Relaxed point defects in MgP2N4 (I-4)

Each is one defect in a periodic cell, named by the atoms that it adds and removes. Nearby atoms may have rearranged, and its site needn't be the most stable one. Unless it was free, the lattice is the bulk crystal's, which may come from another functional.

Mg in place of one N atom (Mg13N47P24, charge -2, atomic moments summing to 0.6 μB), loosely relaxed in r2SCAN+rVV10:
84
Lattice="4.6047 -4.6047 7.071 -4.6047 4.6047 7.071 -4.6047 -9.2095 0" pbc="T T T"
N -0.787 -1.241 0.782
P -3.705 -7.662 1.292
P -0.048 -2.329 1.713
N -3.295 -6.235 2.548
N 1.128 -1.579 2.594
N -1.508 1.495 2.634
N -1.144 -3.049 2.657
Mg -4.995 -5.186 2.764
Mg -4.768 -8.963 3.381
Mg -0.065 -4.604 3.537
P 2.253 -2.355 3.532
P -2.325 -2.312 3.541
P -2.312 -6.865 3.585
N -1.655 -10.317 4.295
N -3.104 -8.069 4.403
N -6.204 -5.788 4.441
N 1.482 -3.464 4.396
N -3.04 -3.434 4.441
N -1.587 -1.099 4.364
N -1.546 -5.739 4.508
N -3.204 1.183 4.647
P -2.37 -9.214 5.294
P -6.856 -4.585 5.284
P -2.339 -4.568 5.312
P -2.335 -0.032 5.318
P 2.237 -4.529 5.353
N -1.109 -8.396 5.932
N -8.08 -5.301 6.102
N -3.439 -9.944 6.224
N -3.43 -5.356 6.239
N 1.112 -5.27 6.233
N -5.722 -3.865 6.191
N -1.2 -3.821 6.236
N 3.406 -3.81 6.201
N -5.74 0.686 6.244
N -1.165 0.724 6.165
N -3.418 -0.817 6.253
Mg -6.796 -2.155 6.746
Mg -2.401 2.246 6.761
Mg 2.274 -6.895 6.897
P -0.069 -9.161 7.007
Mg -2.256 -6.921 6.999
P -0.02 -13.783 7.088
P -4.594 -9.194 7.054
P -4.578 -4.598 7.066
P -0.043 -4.539 7.127
P -4.576 -0.058 7.113
Mg -2.295 -2.31 7.152
Mg -1.936 -11.719 7.773
N 0.74 -7.945 7.803
N -0.862 -10.09 7.911
N -3.874 -7.987 7.922
N -5.408 -5.748 7.975
N -0.773 -5.715 7.999
N -3.859 -3.462 7.99
N 0.69 -3.403 8.047
N -5.335 -1.208 7.991
N -0.765 -1.104 7.954
N -3.844 1.132 7.957
P 0.013 -6.908 8.802
P -4.613 -6.912 8.872
P -4.593 -2.34 8.896
P -0.045 -2.211 8.874
Mg -6.754 -4.682 9.129
N -1.155 -7.653 9.662
N 1.138 -6.176 9.708
N -1.208 -2.979 9.715
N -3.475 -1.52 9.747
N -5.745 -7.674 9.762
N -3.502 -6.132 9.773
N -5.632 -3.107 9.9
N 0.993 -1.49 9.873
Mg 0.035 -4.56 10.45
P -2.266 -6.879 10.56
P -2.301 -2.216 10.631
P 2.171 -2.358 10.667
Mg -4.608 -9.15 10.853
Mg -4.542 -4.594 11.107
N -1.515 -5.689 11.431
N -2.975 -7.996 11.518
N -2.969 -3.342 11.571
N -1.601 -1.077 11.557
P -2.247 -4.555 12.35
N -3.494 -5.274 13.089

Mg in place of one P atom (Mg13N48P23, charge -3), loosely relaxed in r2SCAN+rVV10:
84
Lattice="4.6047 -4.6047 7.071 -4.6047 4.6047 7.071 -4.6047 -9.2095 0" pbc="T T T"
Mg -0.002 0 0.033
N -3.618 -7.871 1.062
N -0.989 -1.338 1.061
P -4.458 -6.774 1.767
P -0.149 -2.436 1.765
N -5.757 -7.551 2.465
N 1.15 -1.659 2.465
N -1.155 -7.577 2.736
N -3.45 -1.635 2.737
N -3.465 -5.99 2.822
N -1.141 -3.221 2.82
Mg 0 0 3.001
P -2.349 -6.861 3.61
Mg -0.042 -4.711 3.627
Mg -4.562 -4.498 3.628
P -2.255 -2.348 3.608
N -1.647 -10.344 4.3
N -6.017 -5.73 4.264
N 1.411 -3.477 4.265
N -2.959 1.135 4.303
N -3.122 -8.083 4.385
N -1.484 -1.123 4.381
N -1.563 -5.773 4.576
N -3.041 -3.433 4.579
P -2.363 -9.239 5.245
P -2.243 0.029 5.247
P -6.808 -4.753 5.291
P 2.201 -4.455 5.291
P -2.302 -4.605 5.429
N -7.926 -5.566 5.987
N 3.318 -3.642 5.989
N -1.176 -8.478 6.096
N -3.43 -0.735 6.096
N -3.429 -9.979 6.22
N 1.07 -5.245 6.182
N -5.675 -3.966 6.183
N -1.177 0.768 6.222
N -3.403 -5.397 6.317
N -1.202 -3.814 6.32
Mg 2.341 -6.812 6.835
Mg -6.946 -2.398 6.838
P 0.024 -9.158 6.987
P -4.628 -0.053 6.989
Mg -2.248 -6.951 7.115
Mg -2.356 -2.258 7.115
P 0 0.001 7.058
Mg -2.197 -11.517 7.247
P -4.596 -4.672 7.152
P -0.007 -4.538 7.152
Mg -2.411 2.31 7.247
N 0.776 -7.951 7.808
N -5.379 -1.259 7.81
N -3.843 -8.06 7.939
N -0.761 -1.147 7.94
N -0.653 -10.248 7.953
N -0.718 -5.716 8.04
N -3.884 -3.492 8.039
N -3.951 1.039 7.953
N -5.346 -5.804 8.057
N 0.741 -3.405 8.058
P 0.064 -6.905 8.827
P -4.668 -2.307 8.829
P -4.594 -6.991 8.892
P -0.013 -2.219 8.893
N -1.106 -7.674 9.672
N -3.5 -1.538 9.676
N -5.72 -7.737 9.778
N -3.448 -6.23 9.759
N -1.158 -2.982 9.759
N 1.114 -1.473 9.779
P -2.243 -11.464 10.529
Mg -4.654 -4.628 10.549
Mg 0.049 -4.582 10.545
P -2.364 2.254 10.528
P -2.248 -6.949 10.597
P -2.355 -2.26 10.6
Mg 0 0.001 11.15
N -1.519 -5.735 11.422
N -3.086 -3.472 11.427
N -2.906 -8.064 11.572
N -1.697 -1.143 11.572
P -2.302 -4.606 12.288
N -3.45 -5.335 13.161
N -1.155 -3.879 13.164

Mg in place of one P atom (Mg13N48P23, charge -2, atomic moments summing to 0.7 μB), loosely relaxed in r2SCAN+rVV10:
84
Lattice="4.6047 -4.6047 7.071 -4.6047 4.6047 7.071 -4.6047 -9.2095 0" pbc="T T T"
Mg 0.004 -0.007 0.04
N -3.608 -7.839 1.04
N -1 -1.359 1.052
P -4.48 -6.756 1.778
P -0.133 -2.45 1.775
N -5.75 -7.563 2.47
N 1.143 -1.649 2.475
N -1.169 -7.577 2.72
N -3.438 -1.637 2.725
N -3.464 -6.002 2.817
N -1.138 -3.214 2.819
Mg -0.008 -0.006 3.1
P -2.344 -6.865 3.615
Mg -0.04 -4.706 3.649
Mg -4.562 -4.498 3.643
P -2.259 -2.35 3.613
N -1.638 -10.339 4.303
N -6.024 -5.739 4.271
N 1.424 -3.462 4.282
N -2.965 1.13 4.301
N -3.122 -8.085 4.383
N -1.486 -1.126 4.383
N -1.565 -5.773 4.575
N -3.04 -3.436 4.578
P -2.36 -9.237 5.249
P -2.247 0.026 5.248
P -6.806 -4.75 5.293
P 2.201 -4.463 5.295
P -2.303 -4.606 5.433
N -7.92 -5.576 6
N 3.313 -3.629 6.008
N -1.18 -8.475 6.102
N -3.428 -0.736 6.1
N -3.432 -9.977 6.214
N 1.076 -5.246 6.188
N -5.68 -3.966 6.188
N -1.175 0.767 6.215
N -3.408 -5.395 6.317
N -1.198 -3.818 6.317
Mg 2.318 -6.839 6.819
Mg -6.916 -2.368 6.803
P 0.026 -9.157 6.977
P -4.629 -0.051 6.98
Mg -2.253 -6.948 7.124
Mg -2.353 -2.261 7.117
P -0.002 0 7.057
Mg -2.232 -11.496 7.247
P -4.595 -4.668 7.158
P -0.01 -4.541 7.158
Mg -2.381 2.292 7.24
N 0.776 -7.963 7.811
N -5.38 -1.248 7.811
N -0.658 -10.26 7.937
N -3.844 -8.063 7.938
N -0.762 -1.147 7.938
N -3.946 1.051 7.941
N -0.715 -5.723 8.043
N -3.887 -3.485 8.042
N -5.346 -5.799 8.064
N 0.74 -3.41 8.064
P 0.065 -6.914 8.828
P -4.669 -2.296 8.827
P -4.59 -6.99 8.889
P -0.018 -2.22 8.889
N -1.099 -7.683 9.679
N -3.509 -1.528 9.685
N -5.723 -7.734 9.774
N -3.444 -6.234 9.757
N -1.163 -2.977 9.758
N 1.119 -1.478 9.77
P -2.249 -11.471 10.531
Mg -4.647 -4.625 10.525
Mg 0.044 -4.585 10.525
P -2.354 2.263 10.532
P -2.247 -6.953 10.597
P -2.358 -2.256 10.599
Mg 0.005 -0.003 11.092
N -1.518 -5.74 11.423
N -3.087 -3.466 11.427
N -2.91 -8.071 11.572
N -1.692 -1.134 11.571
P -2.302 -4.604 12.28
N -3.452 -5.333 13.154
N -1.155 -3.877 13.158

P in place of one Mg atom (Mg11N48P25, charge +3), loosely relaxed in r2SCAN+rVV10:
84
Lattice="4.6047 -4.6047 7.071 -4.6047 4.6047 7.071 -4.6047 -9.2095 0" pbc="T T T"
N -3.829 -8.064 0.755
N -0.811 -1.142 0.755
P -4.515 -6.958 1.682
P -0.125 -2.249 1.681
N -3.463 -6.169 2.605
N -1.176 -3.04 2.604
N -5.51 -7.899 2.764
N 0.869 -1.306 2.761
P -2.342 -6.908 3.48
Mg -4.613 -4.56 3.483
Mg -0.025 -4.644 3.483
P -2.296 -2.299 3.478
P -0.016 0.003 3.535
P 2.227 -2.229 3.594
P -2.261 2.237 3.594
N -3.306 -8.285 4.315
N -1.331 -0.915 4.312
N -6.096 -5.794 4.376
N -1.635 -5.803 4.425
N -3.002 -3.402 4.425
N 1.458 -3.406 4.378
N -1.629 -10.344 4.502
N -3.007 1.14 4.501
P -6.918 -4.639 5.22
P 2.277 -4.565 5.22
P -2.32 -4.603 5.319
P -2.409 -9.27 5.404
P -2.227 0.066 5.405
N -8.061 -5.385 6.103
N 1.13 -5.328 6.084
N -5.772 -3.877 6.088
N 3.42 -3.823 6.107
N 1.082 -9.915 6.184
N -1.285 -8.444 6.223
N -3.465 -5.359 6.174
N -1.177 -3.847 6.177
N -3.349 -0.76 6.225
N -3.506 -9.975 6.322
N -1.128 0.773 6.321
Mg 2.232 -6.918 6.871
Mg -6.871 -2.289 6.881
P -4.642 -4.6 7.021
P 0.004 -4.603 7.021
P -0.064 -9.193 7.105
Mg -6.923 -6.865 7.067
Mg 2.285 -2.338 7.066
P -4.571 -0.014 7.107
P -0.015 0.004 7.231
Mg -2.341 -6.862 7.256
Mg -2.295 -2.34 7.258
N -5.395 -5.737 7.908
N -0.722 -5.734 7.934
N -3.914 -3.465 7.93
N 0.756 -3.464 7.905
N -0.777 -10.422 7.996
N 0.708 -8.032 7.966
N -5.346 -1.172 7.97
N -3.858 1.216 7.998
N -3.9 -8.049 8.132
N -0.736 -1.149 8.134
P -0.004 -6.852 8.846
P -4.634 -2.354 8.847
P -4.682 -6.812 8.871
P 0.044 -2.39 8.869
N -1.171 -7.59 9.7
N -5.916 -7.512 9.678
N 1.277 -1.691 9.678
N -3.468 -1.617 9.704
N -3.537 -6.101 9.778
N 1.146 -6.103 9.766
N -5.783 -3.104 9.766
N -1.102 -3.104 9.774
Mg -0.018 0.004 10.347
P -2.355 -6.9 10.602
P -2.281 -2.305 10.603
Mg -4.614 -4.574 10.797
Mg -0.022 -4.628 10.79
N -3.085 -8.128 11.396
N -1.554 -1.073 11.394
N -1.613 -5.795 11.563
N -3.019 -3.408 11.568
P -2.317 -4.604 12.409
N -1.114 -3.898 13.258
P -0.017 0.001 14.007

P in place of one Mg atom (Mg11N48P25, charge +2, atomic moments summing to 0.7 μB), loosely relaxed in r2SCAN+rVV10:
84
Lattice="4.6047 -4.6047 7.071 -4.6047 4.6047 7.071 -4.6047 -9.2095 0" pbc="T T T"
N -3.826 -8.078 0.762
N -0.813 -1.128 0.761
P -4.494 -6.996 1.728
P -0.144 -2.212 1.725
N -3.414 -6.202 2.608
N -1.225 -3.005 2.605
N -5.519 -7.897 2.799
N 0.878 -1.31 2.799
Mg -4.617 -4.595 3.4
Mg -0.021 -4.609 3.402
P -2.27 -6.906 3.512
P -2.367 -2.299 3.509
P -2.388 -11.419 3.597
P -2.25 2.216 3.598
P -0.02 -0.001 3.71
N -3.094 -8.112 4.381
N -6.104 -5.793 4.377
N -1.564 -5.746 4.395
N -3.074 -3.456 4.396
N 1.466 -3.408 4.378
N -1.541 -1.088 4.374
N -1.614 -10.325 4.496
N -3.024 1.122 4.497
P -6.923 -4.635 5.218
P 2.283 -4.567 5.217
P -2.319 -4.601 5.287
P -2.345 -9.205 5.398
P -2.293 0.001 5.398
N -8.066 -5.384 6.1
N 1.14 -5.337 6.084
N -5.781 -3.868 6.087
N 3.426 -3.822 6.103
N -3.451 -5.368 6.163
N -1.189 -3.834 6.166
N -3.479 -9.935 6.276
N -1.224 -8.458 6.279
N -3.412 -0.749 6.277
N -1.157 0.729 6.276
Mg 2.23 -6.908 6.943
P -4.633 -4.598 6.994
P -0.006 -4.605 6.994
Mg -6.869 -2.297 6.951
Mg 2.299 -2.319 7.045
Mg -2.331 2.325 7.043
P -0.034 -9.22 7.145
P -4.601 0.014 7.144
Mg -2.352 -6.87 7.224
Mg -2.285 -2.332 7.228
P -0.015 0.003 7.187
N -0.734 -5.75 7.895
N -5.395 -5.734 7.881
N -3.903 -3.451 7.893
N 0.758 -3.468 7.881
N -0.754 -10.441 8.039
N 0.721 -8.056 8.012
N -5.356 -1.148 8.013
N -3.88 1.236 8.038
N -3.924 -8.045 8.101
N -0.711 -1.155 8.104
P -0.032 -6.858 8.833
P -4.607 -2.347 8.834
P -4.697 -6.809 8.853
P 0.059 -2.394 8.853
N -1.211 -7.594 9.672
N -5.926 -7.5 9.67
N 1.287 -1.704 9.672
N -3.429 -1.612 9.676
N -3.549 -6.102 9.763
N 1.086 -6.113 9.758
N -5.724 -3.092 9.757
N -1.091 -3.103 9.759
Mg -0.017 0.003 10.332
P -2.37 -6.898 10.594
P -2.267 -2.306 10.594
Mg -4.604 -4.575 10.764
Mg -0.034 -4.628 10.76
N -3.094 -8.127 11.39
N -1.545 -1.074 11.388
N -1.621 -5.785 11.545
N -3.014 -3.417 11.549
P -2.318 -4.603 12.415
N -3.499 -5.325 13.279
N -1.137 -3.882 13.28
P -0.017 0.002 14.015

One interstitial Mg atom (Mg24N92P46, charge +2), relaxed in r2SCAN+rVV10:
162
Lattice="4.6047 -9.2095 -7.071 -9.2095 -4.6047 -7.071 -2.3024 6.9071 -10.6064" pbc="T T T"
Mg -6.898 -6.892 -21.218
P -4.62 -4.588 -21.215
N -5.356 -5.747 -20.329
N -8.473 -3.452 -20.331
N -3.881 -3.432 -20.329
P -4.606 -6.886 -19.457
P -9.216 -2.313 -19.451
P -4.631 -2.296 -19.444
N -5.73 -7.641 -18.566
N -3.457 -6.136 -18.567
N -5.769 -3.043 -18.564
N -1.187 -3.003 -18.621
N -8.086 -1.564 -18.559
N -3.493 -1.552 -18.551
Mg 0.013 -4.507 -17.906
Mg -4.606 -9.208 -17.711
P -6.891 -6.906 -17.678
P -2.331 -6.911 -17.71
Mg -4.624 -4.59 -17.681
P -6.922 -2.301 -17.677
P -2.324 -2.293 -17.689
P 2.287 -2.304 -17.675
Mg -9.197 0.011 -17.705
Mg -4.616 0.008 -17.665
N -3.046 -8.063 -16.813
N -1.507 -5.764 -16.796
N -6.156 -5.747 -16.795
N -7.659 -3.459 -16.789
N -3.03 -3.494 -16.818
N 1.537 -3.486 -16.806
N -1.571 -1.156 -16.795
N -6.174 -1.142 -16.794
N -7.654 1.154 -16.781
P -2.306 -9.201 -15.926
P -6.909 -4.607 -15.917
P -2.297 -4.599 -15.897
P -6.911 0.001 -15.91
P -2.306 -0.012 -15.91
N -3.411 -9.932 -15.004
N -5.749 -8.47 -15.026
N -1.139 -8.409 -15.03
N -3.426 -5.379 -15.029
N 1.142 -5.397 -15.033
N -8.06 -5.345 -15.038
N -5.756 -3.873 -15.04
N -1.157 -3.855 -15.016
N -3.448 -0.756 -15.021
N 1.151 -0.753 -15.024
N -8.053 -0.736 -15.024
N -10.397 0.726 -15.009
N -5.762 0.735 -15.019
N -1.162 0.725 -15.025
N -8.065 3.878 -15.027
Mg -6.922 -6.915 -14.168
P -4.61 -4.635 -14.159
Mg -6.893 -2.301 -14.176
Mg -6.909 2.317 -14.201
Mg -2.303 2.299 -14.204
P -4.611 -9.221 -14.133
P -0.007 -4.573 -14.119
Mg -2.305 -2.294 -14.115
P -9.195 0.019 -14.138
P -4.604 -0.014 -14.144
P -0.003 -0.012 -14.138
Mg -2.399 -6.89 -13.914
N -5.354 -10.392 -13.276
N 0.738 -8.026 -13.288
N -5.362 -5.79 -13.278
N -0.74 -5.779 -13.296
N -3.858 -3.482 -13.281
N -8.45 -3.429 -13.275
N 0.767 -3.448 -13.26
N -8.454 1.197 -13.28
N -3.86 1.152 -13.25
N -5.352 3.458 -13.25
N -3.873 -12.672 -13.246
N -3.901 -8.086 -13.203
N -5.337 -1.168 -13.231
N -0.737 -1.175 -13.25
N -9.905 -1.117 -13.208
N -0.776 3.435 -13.243
P -4.616 -11.52 -12.372
P -4.651 -6.92 -12.353
P -0.001 -6.898 -12.365
P -4.589 -2.352 -12.389
P -9.157 -2.289 -12.362
P 0.018 -2.304 -12.363
P -4.605 2.305 -12.392
N -3.476 -10.764 -11.498
N -5.781 -7.651 -11.46
N -1.151 -7.642 -11.503
N -8.086 -6.156 -11.469
N -3.47 -6.168 -11.512
N 1.156 -6.143 -11.519
N -5.721 -3.061 -11.466
N -1.106 -3.062 -11.468
N -8.026 -1.555 -11.473
N -3.417 -1.606 -11.542
N 1.161 -1.559 -11.491
N -1.149 1.53 -11.49
N -5.73 1.567 -11.466
N -3.482 3.038 -11.458
Mg -4.616 -0.096 -10.836
Mg -4.618 -9.213 -10.615
Mg -0.017 -9.203 -10.558
P -6.937 -6.906 -10.58
P -2.319 -6.905 -10.603
P 2.32 -6.883 -10.625
Mg -4.604 -4.621 -10.565
P -6.878 -2.307 -10.588
P -2.284 -2.32 -10.61
Mg 0.015 -0.012 -10.604
P -2.273 2.306 -10.634
Mg 0.012 -4.604 -10.539
N 1.561 -8.036 -9.758
N -3.065 -8.063 -9.732
N -6.179 -5.755 -9.697
N -1.57 -5.751 -9.723
N 3.061 -5.736 -9.738
N -3.038 -3.459 -9.717
N 1.578 -3.458 -9.72
N -7.645 -3.449 -9.706
N -6.131 -1.122 -9.722
N -1.576 -1.119 -9.739
N -3.095 1.159 -9.717
N -1.552 3.456 -9.738
P 2.288 -9.169 -8.861
P -2.293 4.597 -8.859
P -6.915 -4.601 -8.823
P -2.303 -4.605 -8.83
P 2.317 -4.603 -8.838
P -2.307 -0.01 -8.82
Mg -4.604 2.306 -8.845
N -8.068 -5.347 -7.953
N 1.166 -5.345 -7.958
N -1.151 -3.864 -7.955
N 3.426 -8.461 -7.948
N -3.45 -5.339 -7.945
N -5.771 -3.856 -7.941
N -3.449 -0.748 -7.938
N -1.179 0.761 -7.943
Mg 2.287 -6.906 -7.053
P -4.609 -4.596 -7.062
P 0.007 -4.606 -7.066
Mg -6.925 -2.314 -7.055
Mg -2.293 -2.317 -7.051
P 0.004 0.009 -7.075
P -4.596 -0.022 -7.044
Mg -2.204 2.29 -6.846
N -0.74 -5.766 -6.182
N -3.869 -3.432 -6.176
N 0.74 -3.443 -6.177
N -5.371 -1.145 -6.184
N -0.743 -1.145 -6.189
P -4.618 -2.291 -5.296
P -0.004 -2.29 -5.302
N -1.134 1.575 -4.45
N -1.161 -3.033 -4.428
N -3.481 -1.537 -4.412
P -2.313 -2.285 -3.545
Mg 0.002 0.011 -3.523
N -1.572 -1.137 -2.636

One Mg vacancy (Mg22N92P46, charge -2), relaxed in r2SCAN+rVV10:
160
Lattice="4.6047 -9.2095 -7.071 -9.2095 -4.6047 -7.071 -2.3024 6.9071 -10.6064" pbc="T T T"
P -4.613 -4.621 -21.172
N -8.466 -3.432 -20.339
N -3.851 -3.405 -20.349
N -5.307 -5.665 -20.191
P -4.65 -6.914 -19.464
P -4.605 -2.273 -19.469
P -9.21 -2.291 -19.448
N -3.445 -6.216 -18.57
N -5.761 -3.008 -18.595
N -1.152 -3.039 -18.565
N -3.468 -1.539 -18.566
N -5.732 -7.665 -18.516
N -8.093 -1.533 -18.539
Mg -4.628 -4.639 -17.861
Mg -4.606 -9.206 -17.671
P -6.907 -6.92 -17.675
P -2.303 -6.922 -17.678
Mg -0.001 -4.603 -17.667
P -6.911 -2.282 -17.69
P -2.32 -2.305 -17.683
Mg -9.247 0.016 -17.517
N -3.03 -8.084 -16.785
N -1.561 -5.759 -16.791
N -6.154 -5.745 -16.795
N -7.641 -3.452 -16.808
N -3.071 -3.488 -16.837
N 1.551 -3.476 -16.847
N -1.59 -1.157 -16.777
N -6.148 -1.131 -16.808
N -7.616 1.147 -16.801
P -2.289 -9.229 -15.914
P -6.895 -4.596 -15.926
P -2.312 -4.602 -15.924
P -6.888 0.003 -15.907
P -2.321 -0.005 -15.896
N 1.064 -0.699 -15.151
N -10.274 0.709 -15.165
N -3.424 -9.965 -15.028
N -5.749 -8.485 -15.042
N -1.141 -8.487 -15.038
N -8.046 -5.338 -15.04
N -3.447 -5.341 -15.026
N 1.159 -5.316 -15.02
N -1.171 -3.858 -15.032
N -5.771 -3.848 -15.02
N -3.457 -0.757 -15.011
N -8.017 -0.749 -15.024
N -5.756 0.753 -15.016
N -1.195 0.753 -15.013
N -8.05 3.856 -15.007
Mg -6.901 -6.917 -14.188
Mg -2.297 -6.91 -14.198
P -4.607 -4.597 -14.153
P -9.227 0.012 -14.19
P 0.018 0.001 -14.175
P -4.585 -9.217 -14.148
P 0 -4.586 -14.124
Mg -6.908 -2.301 -14.142
Mg -2.27 -2.303 -14.107
P -4.608 -0.002 -14.134
Mg -6.938 2.297 -14.103
Mg -2.303 2.306 -14.13
N -3.856 -12.644 -13.301
N 0.756 -8.07 -13.274
N -3.845 -8.031 -13.286
N -5.353 -5.762 -13.277
N -0.754 -5.805 -13.297
N -8.464 -3.442 -13.268
N -3.864 -3.44 -13.261
N -9.952 -1.159 -13.285
N -5.358 -1.157 -13.251
N -0.711 -1.154 -13.273
N -8.499 1.161 -13.281
N -3.861 1.156 -13.257
N -5.35 3.437 -13.267
N -0.739 3.448 -13.281
N -5.295 -10.349 -13.244
N 0.695 -3.542 -13.142
P -4.6 -11.556 -12.353
P -4.597 -6.899 -12.396
P 0 -6.924 -12.404
P -9.216 -2.293 -12.392
P -4.608 -2.301 -12.374
P 0.045 -2.3 -12.4
P -4.61 2.296 -12.376
N -3.461 -10.799 -11.472
N -1.14 -7.658 -11.507
N -5.736 -7.645 -11.506
N -8.064 -6.158 -11.495
N 1.148 -6.187 -11.524
N -3.456 -6.147 -11.513
N -5.749 -3.055 -11.496
N -1.163 -2.998 -11.511
N -8.069 -1.563 -11.494
N -3.478 -1.549 -11.484
N -5.74 1.544 -11.486
N -1.153 1.565 -11.502
N -3.474 3.044 -11.5
N 1.129 -1.565 -11.442
Mg 0.031 -4.562 -10.791
Mg -4.602 -9.23 -10.648
Mg 0.003 -9.209 -10.629
P -6.897 -6.905 -10.618
P -2.29 -6.889 -10.634
P 2.3 -6.918 -10.624
Mg -4.59 -4.599 -10.604
P -6.911 -2.313 -10.614
P -2.296 -2.282 -10.615
Mg -4.607 -0.002 -10.604
Mg 0.006 0.001 -10.632
P -2.315 2.306 -10.611
N 1.555 -8.082 -9.753
N -1.532 -5.719 -9.774
N -3.047 -8.035 -9.745
N 3.042 -5.761 -9.745
N -6.152 -5.74 -9.747
N -7.645 -3.472 -9.726
N 1.555 -3.483 -9.708
N -3.034 -3.445 -9.723
N -6.156 -1.158 -9.736
N -1.556 -1.126 -9.727
N -3.057 1.134 -9.731
N -1.605 3.444 -9.716
P -2.271 -4.594 -8.864
P 2.296 -9.199 -8.836
P -6.899 -4.619 -8.839
P 2.303 -4.636 -8.835
P -2.302 0.004 -8.842
P -2.306 4.65 -8.827
N 3.439 -8.456 -7.96
N -8.04 -5.357 -7.959
N -3.421 -5.34 -7.978
N -5.75 -3.867 -7.965
N -1.141 -3.868 -7.952
N -3.436 -0.759 -7.96
N -1.164 0.749 -7.954
N 1.192 -5.382 -7.91
Mg -2.3 -6.898 -7.087
P -4.585 -4.607 -7.086
P 0.015 -4.622 -7.069
Mg -6.912 -2.319 -7.059
Mg -2.293 -2.312 -7.08
P -4.595 -0.02 -7.076
P 0.004 0.004 -7.082
Mg -2.306 2.334 -7.112
Mg 2.342 -6.931 -6.891
N -0.755 -5.769 -6.187
N -3.854 -3.444 -6.197
N 0.75 -3.447 -6.191
N -5.344 -1.175 -6.191
N -0.735 -1.163 -6.201
P -4.611 -2.319 -5.295
P 0.008 -2.302 -5.309
N -1.138 -3.042 -4.42
N -3.461 -1.567 -4.423
N -1.136 1.553 -4.431
P -2.303 -2.304 -3.535
Mg -0.002 0.001 -3.525
N -1.565 -1.142 -2.65
P 0 0 -0.001
